Relaxed point defects in ScReAl (Imma)

Each is one defect in a periodic cell, named by the atoms that it adds and removes. Nearby atoms may have rearranged, and its site needn't be the most stable one. Unless it was free, the lattice is the bulk crystal's, which may come from another functional.

Li in place of one Sc atom (Al16LiRe16Sc15), relaxed in r2SCAN:
48
Lattice="10.4524 0 0 -5.2262 5.2792 -7.4445 5.2262 5.2792 7.4445" pbc="T T T"
Al 0.005 5.289 -7.428
Re -1.298 6.602 -5.563
Re 1.308 6.602 -5.563
Sc 0.005 3.963 -4.588
Sc 5.231 4.032 -4.54
Al 2.638 5.277 -3.721
Al 7.824 5.277 -3.721
Sc 0.005 6.601 -2.852
Li 5.231 6.602 -2.823
Re -1.304 3.969 -1.866
Re 1.315 3.969 -1.866
Re 3.922 3.922 -1.848
Re 6.54 3.923 -1.848
Sc 2.623 1.323 -0.871
Sc 7.84 1.323 -0.871
Sc 2.645 6.602 -0.884
Sc 7.818 6.602 -0.883
Al 0.005 0.004 -0.007
Al 0.005 2.642 -0.006
Al 5.232 2.636 0.016
Al 0.006 5.282 0.002
Al 5.232 5.273 -0.01
Al 0.006 7.922 0.002
Al 5.232 7.931 -0.01
Sc 2.61 3.965 0.871
Sc 7.853 3.965 0.872
Sc 2.61 9.239 0.871
Sc 7.853 9.239 0.872
Re 1.324 1.323 1.841
Re 9.139 1.323 1.841
Re 3.92 6.602 1.843
Re 6.542 6.602 1.844
Re 1.316 6.602 1.855
Re 9.147 6.602 1.855
Sc 10.458 3.892 2.905
Sc 5.231 3.961 2.857
Al 7.864 2.647 3.724
Al 13.051 2.648 3.724
Al 2.619 5.283 3.716
Al 7.844 5.283 3.716
Al 2.619 7.92 3.716
Al 7.844 7.92 3.716
Sc 5.231 6.602 4.584
Sc 10.457 6.602 4.603
Re 3.922 3.956 5.579
Re 6.541 3.956 5.579
Re 9.149 4.003 5.596
Re 11.766 4.002 5.596

Li in place of one Re atom (Al16LiRe15Sc16), relaxed in r2SCAN:
48
Lattice="10.4524 0 0 -5.2262 5.2792 -7.4445 5.2262 5.2792 7.4445" pbc="T T T"
Al 5.195 5.285 -7.42
Re -1.218 6.599 -5.543
Sc 5.186 3.919 -4.569
Sc -0.011 3.959 -4.588
Al -2.613 2.651 -3.735
Al -2.582 5.285 -3.747
Al 2.606 5.272 -3.712
Sc -0.011 6.599 -2.839
Sc 5.193 6.599 -2.793
Re -1.307 3.959 -1.861
Re 3.92 3.959 -1.861
Re 6.531 3.976 -1.889
Re 1.308 3.943 -1.833
Re 1.308 9.255 -1.833
Sc 2.646 1.32 -0.929
Sc 7.851 1.32 -0.884
Sc 2.602 6.599 -0.864
Sc 7.842 6.599 -0.888
Al 5.234 2.647 -0.01
Al 10.421 2.634 0.024
Al 5.239 5.282 -0.002
Al 10.452 5.268 0.012
Al 5.239 7.916 -0.002
Al 10.452 7.93 0.012
Sc 2.653 4 0.846
Sc 2.653 9.198 0.846
Sc 7.85 3.96 0.866
Sc 7.85 9.238 0.866
Re 9.057 1.32 1.821
Li 1.307 1.32 1.861
Re 6.533 1.32 1.861
Re 1.307 6.599 1.861
Re 3.919 6.599 1.86
Re 6.533 6.599 1.861
Re 9.146 6.599 1.863
Sc 5.216 3.96 2.856
Sc 10.413 4 2.876
Al 2.645 2.634 3.698
Al 7.832 2.647 3.733
Al 2.613 5.268 3.71
Al 7.826 5.282 3.724
Al 7.826 7.916 3.724
Sc 5.224 6.599 4.61
Sc 10.463 6.599 4.586
Re 11.757 3.943 5.555
Re 3.92 3.959 5.583
Re 9.146 3.959 5.583
Al 10.46 5.272 7.434

Li in place of one Al atom (Al15LiRe16Sc16), relaxed in r2SCAN:
48
Lattice="10.4524 0 0 -5.2262 5.2792 -7.4445 5.2262 5.2792 7.4445" pbc="T T T"
Re -1.307 6.592 -5.582
Re 1.319 6.591 -5.583
Re 6.506 6.618 -5.554
Sc 0.006 3.954 -4.585
Sc 5.233 3.989 -4.577
Al -2.607 2.642 -3.721
Al 2.619 2.642 -3.72
Al -2.606 5.281 -3.714
Al 2.617 5.281 -3.713
Sc 0.005 6.605 -2.856
Sc 5.231 6.613 -2.841
Re -1.298 3.949 -1.851
Re 1.308 3.95 -1.851
Re 3.924 3.959 -1.856
Re 6.539 3.958 -1.856
Sc 2.621 1.312 -0.865
Sc 7.841 1.312 -0.866
Sc 2.612 6.61 -0.861
Sc 7.849 6.609 -0.862
Li 0.004 0.004 0.001
Al 5.231 0.002 0.002
Al 0.005 2.595 -0.006
Al 5.231 2.641 0.008
Al 0.005 5.282 0.002
Al 5.232 5.282 0.001
Al 5.231 7.923 -0.004
Al 10.458 7.971 0.011
Sc 2.613 3.955 0.865
Sc 7.849 3.955 0.865
Sc 2.621 9.253 0.87
Sc 7.842 9.252 0.869
Re 9.183 1.34 1.891
Re 1.308 6.614 1.855
Re 3.924 6.605 1.859
Re 6.539 6.606 1.859
Re 9.155 6.614 1.854
Sc 5.232 3.952 2.845
Sc 10.457 3.959 2.86
Al 2.618 2.642 3.724
Al 7.844 2.643 3.724
Al 2.617 5.283 3.717
Al 7.846 5.284 3.718
Sc 5.232 6.577 4.58
Sc 10.458 6.609 4.588
Re 3.957 3.946 5.558
Re 6.506 3.946 5.559
Re 9.145 3.972 5.586
Re 11.77 3.972 5.586
